Relaxed structures from a DFT study of these cases:
- an O vacancy with added H near the interface of amorphous HfO2 on monolayer WSe2
- an O vacancy near the interface of amorphous HfO2 on monolayer WSe2

They can include metastable forms and reference structures, such as a clean host or a free molecule. Learned potentials proposed many of the starting structures, and made any amorphous part.

A periodic cell (H9Hf50O103Se32W16, charge +3), relaxed in HSE06+D3(BJ):
210
Lattice="13.1978 0 0 0 11.4296 0 0 0 20.1295" pbc="T T T"
Se 8.649 0.71 1.533
Se 6.967 3.569 1.527
Se 10.319 3.564 1.541
Se 8.63 6.449 1.531
Se 2.011 0.706 1.612
Se 5.307 0.744 1.607
Se 11.95 0.713 1.569
Se 0.386 3.569 1.577
Se 3.644 3.551 1.613
Se 2.019 6.434 1.609
Se 5.268 6.429 1.572
Se 11.952 6.421 1.567
Se 0.387 9.287 1.583
Se 3.634 9.328 1.618
Se 6.984 9.319 1.574
Se 10.305 9.301 1.554
W 8.646 2.619 3.165
W 11.935 2.615 3.223
W 5.334 2.653 3.231
W 0.367 5.471 3.239
W 3.651 5.468 3.244
W 6.979 5.485 3.165
W 10.283 5.48 3.185
W 11.929 8.329 3.218
W 5.314 8.361 3.2
W 8.642 8.353 3.189
W 7.003 11.222 3.213
W 10.287 11.2 3.21
W 2.003 2.606 3.26
W 2.02 8.341 3.255
W 0.371 11.181 3.254
W 3.666 11.207 3.268
Se 7.039 3.596 4.809
Se 10.265 3.582 4.837
Se 5.34 6.443 4.818
Se 8.623 6.438 4.818
Se 6.986 9.299 4.843
Se 2.012 0.704 4.917
Se 8.649 0.742 4.855
Se 11.915 0.715 4.885
Se 5.363 0.754 4.894
Se 0.352 3.576 4.901
Se 3.654 3.564 4.886
Se 2.001 6.431 4.892
Se 11.903 6.427 4.874
Se 0.358 9.27 4.897
Se 3.687 9.288 4.893
Se 10.276 9.291 4.864
H 3.029 5.284 7
H 6.102 6.591 6.973
O 5.542 3.567 7.189
H 8.304 7.317 7.286
H 10.261 2.878 7.378
H 0.529 0.121 7.493
O 3.551 5.79 7.63
O 0.239 10.658 7.701
Hf 5.845 1.748 7.844
O 1.12 2.042 7.762
O 6.22 6.415 7.918
O 10.792 2.413 8.034
O 8.288 7.946 8.016
O 3.587 8.933 8
O 7.407 0.679 8.281
O 4.182 0.757 8.393
O 0.906 7.634 8.425
Hf 12.783 2.912 8.611
O 13.037 4.853 8.601
Hf 5.128 4.734 8.696
Hf 2.852 7.321 8.805
O 10.55 6.255 8.911
O 11.781 8.566 8.86
Hf 2.535 1.885 9.118
Hf 0.371 9.526 9.246
O 3.373 3.784 9.334
Hf 9.907 8.113 9.346
O 5.878 9.726 9.291
Hf 3.886 10.312 9.342
Hf 12.579 6.582 9.408
Hf 6.592 7.878 9.405
O 5.861 2.736 9.559
O 8.782 3.618 9.639
O 2.058 11.389 9.694
O 4.616 6.874 9.887
Hf 7.806 11.133 9.947
O 12.121 1.522 10.007
Hf 10.096 2.01 10.005
O 8.261 9.18 10.034
O 9.916 11.288 10.027
O 0.961 2.933 10.209
O 2.337 8.983 10.237
O 6.379 5.19 10.287
O 1.965 6.219 10.502
O 11.219 3.659 10.608
Hf 9.803 5.153 10.576
O 8.831 6.968 10.82
O 13.045 10.618 10.948
O 8.265 1.444 10.968
Hf 7.154 3.329 11.018
O 0.009 7.972 10.968
Hf 2.31 4.341 11.05
O 3.058 1.844 11.176
O 11.539 6.138 11.232
O 10.534 8.896 11.237
O 4.205 10.705 11.402
O 6.43 7.909 11.529
Hf 11.163 10.856 11.626
Hf 12.7 2.717 11.796
O 7.021 10.504 11.758
Hf 1.727 11.289 11.767
Hf 5.281 6.144 11.865
Hf 1.83 7.806 11.936
O 8.74 4.306 12.091
O 3.778 4.851 12.236
Hf 8.456 8.662 12.151
O 10.97 1.43 12.274
O 6.293 1.897 12.331
O 0.868 4.266 12.407
O 3.851 7.855 12.38
Hf 4.42 1.243 12.494
Hf 11.779 7.603 12.574
O 0.649 1.27 12.749
O 6.215 4.429 12.654
Hf 5.275 9.371 12.688
O 1.492 9.601 12.903
O 9.341 10.574 12.922
Hf 7.627 0.479 13.216
O 2.922 0.26 13.402
O 11.9 3.646 13.425
O 0.544 7.095 13.374
O 11.947 9.651 13.388
O 9.847 8.019 13.53
O 5.576 11.296 13.685
O 8.55 2.195 13.771
O 7.12 8.857 13.767
O 3.729 2.602 13.896
Hf 7.84 4.189 13.94
O 5.269 6.4 14.021
O 11.55 6.183 14.084
Hf 10.541 2.403 14.179
O 8.015 6.196 14.172
Hf 0.13 5.095 14.253
Hf 4.423 4.434 14.411
Hf 1.956 1.676 14.542
O 2.738 5.602 14.584
O 4.684 9.033 14.671
Hf 0.51 9.649 14.748
Hf 10.296 9.917 14.799
O 10.627 0.537 14.937
O 0.763 3.225 14.945
O 9.591 4.143 15.053
O 6.302 3.92 15.172
Hf 9.84 6.413 15.15
Hf 6.689 7.49 15.223
O 7.699 11.353 15.16
Hf 3.422 7.312 15.312
O 1.325 11.314 15.4
Hf 5.583 10.712 15.648
O 1.736 8.447 15.727
O 12.098 10.133 15.873
O 10.242 8.235 15.974
O 11.483 2.567 16.055
O 13.136 5.235 16.287
O 5.156 7.02 16.416
O 2.432 2.03 16.47
O 4.263 4.02 16.521
O 8.078 6.823 16.558
O 6.049 1.058 16.719
O 6.599 9.31 16.663
O 9.721 10.559 16.839
Hf 11.464 0.487 16.93
O 10.455 5.583 16.859
O 3.983 11.022 16.871
Hf 8.259 0.691 17.041
O 8.109 2.77 16.956
Hf 0.167 3.236 16.989
O 2.884 6.659 17.112
Hf 6.218 3.466 17.171
Hf 10.063 3.609 17.235
Hf 1.965 0.12 17.445
O 12.576 7.919 17.43
O 0.109 1.149 17.486
O 10.003 1.507 17.853
Hf 1.49 7.914 17.932
Hf 10.721 8.813 17.856
Hf 3.224 3.129 18.073
O 6.456 5.162 18.128
Hf 12.191 6.003 18.127
O 11.85 3.923 18.25
Hf 4.724 6.473 18.284
O 1.377 9.901 18.288
O 1.41 3.675 18.409
Hf 5.04 0.527 18.488
Hf 8.317 6.565 18.489
O 11.709 10.5 18.577
O 7.321 11.428 18.628
O 5.202 2.598 18.685
O 8.765 8.625 18.654
Hf 6.9 9.406 18.681
O 3.091 1.139 18.809
H 12.649 10.364 18.785
O 9.033 4.59 18.865
O 10.546 7.015 18.862
O 0.721 6.481 19.027
O 6.462 7.46 19
O 3.513 8.019 19.005
O 3.579 4.982 19.132
H 2.662 5.293 19.255
H 3.921 8.866 19.273
O 5.135 10.143 19.259
H 8.462 4.045 19.416

A periodic cell (H9Hf50O103Se32W16, charge +3), relaxed in HSE06+D3(BJ):
210
Lattice="13.1978 0 0 0 11.4296 0 0 0 20.1295" pbc="T T T"
Se 8.694 0.687 1.534
Se 7.017 3.542 1.538
Se 10.367 3.541 1.55
Se 8.684 6.421 1.535
Se 2.054 0.68 1.605
Se 5.355 0.717 1.599
Se 11.989 0.695 1.577
Se 0.424 3.549 1.585
Se 3.689 3.529 1.606
Se 2.06 6.409 1.612
Se 5.323 6.402 1.569
Se 12.006 6.386 1.591
Se 0.428 9.258 1.586
Se 3.683 9.297 1.605
Se 7.039 9.289 1.564
Se 10.349 9.269 1.56
W 5.376 2.625 3.227
W 8.698 2.594 3.176
W 11.975 2.596 3.236
W 3.699 5.444 3.239
W 10.329 5.448 3.2
W 7.029 5.459 3.172
W 5.364 8.336 3.193
W 8.687 8.322 3.195
W 11.973 8.299 3.227
W 0.417 11.158 3.25
W 7.048 11.194 3.211
W 10.326 11.171 3.212
W 2.048 2.58 3.254
W 0.418 5.444 3.257
W 2.071 8.318 3.254
W 3.712 11.18 3.258
Se 7.079 3.565 4.816
Se 5.386 6.42 4.813
Se 8.669 6.409 4.83
Se 7.03 9.273 4.843
Se 2.06 0.678 4.911
Se 5.403 0.727 4.89
Se 8.691 0.714 4.86
Se 11.955 0.688 4.88
Se 0.404 3.545 4.91
Se 3.695 3.538 4.877
Se 10.309 3.556 4.861
Se 2.056 6.411 4.891
Se 11.949 6.399 4.89
Se 0.409 9.249 4.896
Se 3.741 9.265 4.885
Se 10.318 9.264 4.869
H 2.979 5.308 6.978
H 6.065 6.564 6.956
O 5.495 3.606 7.196
H 12.554 10.707 7.185
H 8.314 7.228 7.329
H 0.528 0.869 7.706
O 3.478 5.781 7.651
O 0.878 1.834 7.827
Hf 5.787 1.792 7.847
O 0.036 10.871 7.843
O 6.142 6.42 7.911
O 10.943 2.358 7.954
O 8.278 7.874 8.044
O 3.543 8.94 7.988
O 7.387 0.777 8.271
O 4.12 0.777 8.409
O 0.883 7.723 8.423
O 13.093 4.956 8.488
Hf 12.619 3.101 8.661
Hf 5.06 4.745 8.717
Hf 2.809 7.331 8.804
O 10.583 6.3 8.932
O 11.776 8.627 8.876
Hf 2.455 1.848 9.168
O 5.855 9.739 9.247
O 3.244 3.738 9.3
Hf 0.374 9.566 9.346
Hf 3.866 10.31 9.324
Hf 12.591 6.641 9.419
Hf 6.561 7.872 9.382
Hf 9.901 8.151 9.374
Hf 9.975 1.98 9.592
O 5.795 2.779 9.568
O 8.76 3.686 9.597
O 1.98 11.321 9.658
O 4.548 6.86 9.882
Hf 7.738 11.126 9.91
O 9.786 11.241 9.873
O 8.203 9.151 10.024
O 0.829 2.833 10.214
O 6.364 5.223 10.259
O 2.338 8.974 10.265
O 11.73 1.29 10.429
O 11.303 3.6 10.35
O 1.84 6.215 10.483
Hf 9.863 5.153 10.579
O 8.245 1.462 10.889
O 8.919 6.972 10.874
Hf 7.171 3.346 10.991
Hf 2.195 4.337 11.035
O 13.185 8.049 10.963
O 13.061 10.623 11.034
O 3.024 1.76 11.136
O 11.604 6.112 11.248
O 10.529 8.965 11.247
O 4.176 10.703 11.379
O 6.397 7.91 11.492
Hf 11.12 11.031 11.538
O 7.008 10.528 11.739
Hf 5.254 6.136 11.835
Hf 1.756 11.256 11.798
Hf 12.582 2.617 11.902
Hf 1.794 7.798 11.963
O 8.764 4.317 12.059
O 3.741 4.829 12.126
Hf 8.462 8.7 12.15
O 6.291 1.903 12.301
O 0.792 4.204 12.403
O 3.811 7.856 12.393
Hf 4.427 1.246 12.48
O 6.225 4.435 12.628
Hf 11.716 7.659 12.596
O 0.753 1.306 12.727
Hf 5.264 9.377 12.662
O 11.256 1.218 12.849
O 9.347 10.655 12.914
O 1.48 9.583 12.959
Hf 7.629 0.503 13.198
O 0.499 7.016 13.327
O 2.953 0.252 13.421
O 11.736 3.708 13.383
O 11.954 9.587 13.503
O 9.805 8.1 13.569
O 7.099 8.9 13.71
O 5.563 11.308 13.655
O 8.551 2.242 13.752
O 3.722 2.617 13.851
Hf 7.877 4.254 13.913
O 5.272 6.4 13.951
O 11.458 6.24 14.097
O 8.033 6.254 14.102
Hf 13.183 5.08 14.19
Hf 10.495 2.4 14.339
Hf 4.448 4.429 14.389
Hf 1.949 1.699 14.514
O 2.792 5.583 14.545
O 4.715 9.027 14.648
Hf 0.476 9.69 14.796
O 0.666 3.193 14.888
Hf 10.301 9.996 14.862
O 6.336 3.947 15.137
O 9.598 4.244 15.132
Hf 6.641 7.527 15.141
O 7.649 11.323 15.134
Hf 9.781 6.479 15.218
Hf 3.42 7.311 15.248
O 10.157 0.638 15.336
O 1.338 11.358 15.406
Hf 5.594 10.729 15.624
O 1.783 8.491 15.681
O 12.066 10.393 15.849
O 10.274 8.305 15.999
O 11.475 2.572 16.146
O 13.048 5.222 16.212
O 5.138 6.982 16.34
O 2.357 2.106 16.468
O 4.284 3.975 16.48
O 7.981 6.859 16.461
O 6.602 9.299 16.615
O 6.069 1.113 16.682
O 8.156 2.786 16.893
O 4.005 11.069 16.86
Hf 8.342 0.716 16.958
Hf 0.191 3.248 16.957
Hf 11.423 0.517 17.149
Hf 6.238 3.403 17.11
O 10.168 5.753 17.119
O 2.876 6.664 17.058
O 9.716 10.513 17.087
O 12.671 7.941 17.233
Hf 10.068 3.666 17.344
Hf 1.969 0.184 17.439
O 0.108 1.19 17.569
Hf 1.537 7.987 17.857
Hf 10.79 8.778 17.933
O 9.983 1.592 18.023
O 6.46 5.15 18.047
Hf 3.241 3.157 18.066
Hf 12.309 6.071 18.134
O 11.874 4.012 18.245
Hf 4.699 6.505 18.22
O 1.371 9.958 18.26
O 1.431 3.769 18.362
Hf 8.171 6.417 18.365
Hf 5.091 0.527 18.468
O 7.348 11.418 18.537
O 8.797 8.38 18.633
Hf 7.006 9.396 18.607
O 11.809 10.454 18.648
O 5.231 2.606 18.671
O 3.124 1.174 18.791
H 12.765 10.323 18.797
O 6.412 7.464 18.917
O 3.547 8.089 18.908
O 8.961 4.53 18.969
O 0.808 6.568 18.994
O 3.606 5.006 19.115
O 11.011 7.197 19.103
H 2.687 5.313 19.238
H 4.009 8.914 19.179
O 5.227 10.122 19.204
H 8.444 3.979 19.566

A periodic cell (H8Hf50O104Se32W16), relaxed in r2SCAN+rVV10:
210
Lattice="13.1978 0 0 0 11.4296 0 0 0 20.1295" pbc="T T T"
Se 5.291 0.683 1.371
Se 8.603 0.583 1.544
Se 11.937 0.621 1.517
Se 10.295 3.45 1.504
Se 6.93 3.467 1.525
Se 8.601 6.346 1.475
Se 11.94 6.295 1.537
Se 5.255 6.357 1.531
Se 0.368 9.17 1.538
Se 10.308 9.191 1.508
Se 2.023 0.583 1.616
Se 3.654 3.445 1.616
Se 0.379 3.455 1.551
Se 2.015 6.32 1.585
Se 3.61 9.273 1.619
Se 6.983 9.274 1.566
W 5.317 2.376 3.224
W 8.641 2.517 3.152
W 11.915 2.509 3.208
W 0.362 5.352 3.226
W 3.666 5.406 3.236
W 6.952 5.433 3.154
W 10.25 5.365 3.162
W 1.97 8.227 3.235
W 8.674 8.229 3.161
W 11.916 8.217 3.195
W 5.3 8.271 3.182
W 0.318 11.054 3.227
W 10.317 11.069 3.187
W 3.823 11.204 3.24
W 6.798 11.233 3.203
W 1.983 2.502 3.253
Se 8.615 0.61 4.823
Se 7.006 3.48 4.786
Se 10.243 3.472 4.84
Se 8.609 6.338 4.831
Se 5.335 6.38 4.838
Se 6.988 9.24 4.81
Se 2.024 0.568 4.882
Se 11.903 0.614 4.894
Se 0.334 3.463 4.91
Se 3.66 3.456 4.873
Se 1.989 6.327 4.896
Se 11.881 6.308 4.862
Se 0.335 9.16 4.896
Se 3.668 9.229 4.862
Se 10.273 9.179 4.86
Se 5.365 0.697 5.126
H 3.093 5.402 6.903
H 6.208 6.606 6.996
O 5.539 3.671 7.206
H 8.354 7.423 7.221
H 0.598 0.14 7.374
O 3.545 5.848 7.636
O 10.985 1.919 7.741
O 1.223 2.059 7.733
O 0.204 10.748 7.695
Hf 5.879 1.82 7.767
O 6.244 6.454 7.956
O 8.332 8.013 7.992
O 3.546 9.015 7.978
O 10.865 3.369 8.093
O 7.471 0.819 8.289
O 4.271 0.779 8.43
O 0.887 7.687 8.415
Hf 12.838 2.846 8.605
Hf 5.097 4.791 8.725
Hf 2.848 7.389 8.787
O 10.625 6.332 8.929
O 11.8 8.711 8.88
O 13.19 4.805 8.986
Hf 2.606 1.899 9.109
Hf 0.413 9.614 9.228
O 3.323 3.835 9.329
Hf 9.95 8.202 9.312
O 5.916 9.703 9.287
Hf 3.95 10.338 9.343
Hf 12.625 6.621 9.483
Hf 6.693 7.851 9.451
Hf 10.02 2.14 9.642
O 5.805 2.82 9.559
O 8.651 3.771 9.56
O 2.076 11.389 9.649
O 4.57 6.926 9.897
Hf 7.814 11.21 9.939
O 8.295 9.261 10.023
O 9.914 11.361 9.982
O 12.019 1.631 10.073
O 2.346 9.025 10.246
O 0.993 2.777 10.267
O 6.349 5.284 10.321
Hf 9.743 5.195 10.548
O 1.895 6.343 10.479
O 8.732 7.032 10.719
O 8.307 1.565 10.86
O 10.915 3.575 10.887
Hf 2.162 4.441 10.943
O 13.061 10.72 10.931
Hf 7.116 3.367 10.99
O 13.173 8.047 10.993
O 3.128 1.752 11.155
O 10.518 8.929 11.244
O 11.499 6.157 11.273
O 4.258 10.697 11.411
O 6.412 7.945 11.57
Hf 11.162 10.945 11.564
Hf 1.753 11.386 11.739
Hf 12.622 2.751 11.83
O 7.052 10.556 11.763
Hf 5.206 6.172 11.863
Hf 1.819 7.884 11.946
O 8.584 4.483 12.056
O 3.657 4.908 12.141
Hf 8.454 8.716 12.136
O 6.342 1.887 12.315
O 0.759 4.368 12.34
O 3.823 7.897 12.418
Hf 4.464 1.248 12.503
O 11.21 1.29 12.577
Hf 11.756 7.645 12.589
O 6.075 4.413 12.688
Hf 5.282 9.394 12.708
O 0.738 1.373 12.758
O 1.477 9.687 12.887
O 9.356 10.623 12.927
Hf 7.658 0.491 13.252
O 2.963 0.26 13.411
O 0.538 7.185 13.406
O 11.929 9.674 13.403
O 11.893 3.688 13.508
O 9.818 8.027 13.519
O 8.581 2.239 13.688
O 5.602 11.312 13.716
O 7.14 8.902 13.789
O 3.744 2.622 13.879
Hf 7.821 4.218 13.913
O 5.232 6.431 14.023
O 11.557 6.228 14.116
Hf 10.551 2.402 14.23
O 7.982 6.22 14.184
Hf 0.15 5.142 14.258
Hf 4.422 4.449 14.384
Hf 1.974 1.687 14.523
O 2.697 5.609 14.54
O 4.688 9.05 14.691
Hf 0.501 9.672 14.721
Hf 10.295 9.961 14.822
O 0.806 3.271 14.914
O 10.396 0.585 15.13
O 9.557 4.168 15.054
O 6.298 3.91 15.157
Hf 9.829 6.428 15.154
Hf 6.694 7.526 15.244
O 7.71 11.359 15.189
Hf 3.416 7.314 15.282
O 1.323 11.339 15.39
O 1.743 8.473 15.704
Hf 5.587 10.72 15.68
O 12.094 10.225 15.851
O 10.237 8.264 15.974
O 11.516 2.566 16.075
O 13.165 5.253 16.295
O 5.149 7.024 16.406
O 2.388 2.076 16.479
O 4.262 4.046 16.506
O 8.086 6.824 16.574
O 6.053 1.086 16.736
O 6.62 9.303 16.671
O 10.507 5.585 16.829
O 3.963 11.053 16.842
O 8.132 2.769 16.927
Hf 11.46 0.492 17.021
Hf 0.21 3.24 16.964
O 9.718 10.529 16.956
Hf 8.296 0.693 17.056
O 2.863 6.634 17.07
Hf 6.23 3.455 17.153
Hf 10.082 3.628 17.236
Hf 1.974 0.131 17.437
O 12.565 7.928 17.413
O 0.115 1.157 17.521
O 10.013 1.537 17.93
Hf 1.49 7.918 17.895
Hf 10.702 8.795 17.89
Hf 3.226 3.152 18.076
O 6.466 5.159 18.113
Hf 12.205 5.994 18.143
O 11.872 3.924 18.249
Hf 4.71 6.467 18.269
O 1.377 9.906 18.267
O 1.408 3.711 18.412
Hf 5.049 0.555 18.532
Hf 8.276 6.547 18.523
O 7.315 0.004 18.631
O 11.739 10.467 18.6
O 5.198 2.639 18.675
O 8.748 8.591 18.679
Hf 6.894 9.414 18.725
O 3.088 1.161 18.798
O 9.043 4.579 18.841
H 12.682 10.329 18.82
O 10.54 6.982 18.858
O 0.744 6.49 19.007
O 6.423 7.462 18.977
O 3.484 8.014 18.95
O 3.572 4.992 19.13
O 5.086 10.11 19.159
H 2.658 5.306 19.295
H 3.884 8.858 19.257
H 8.521 4.023 19.439
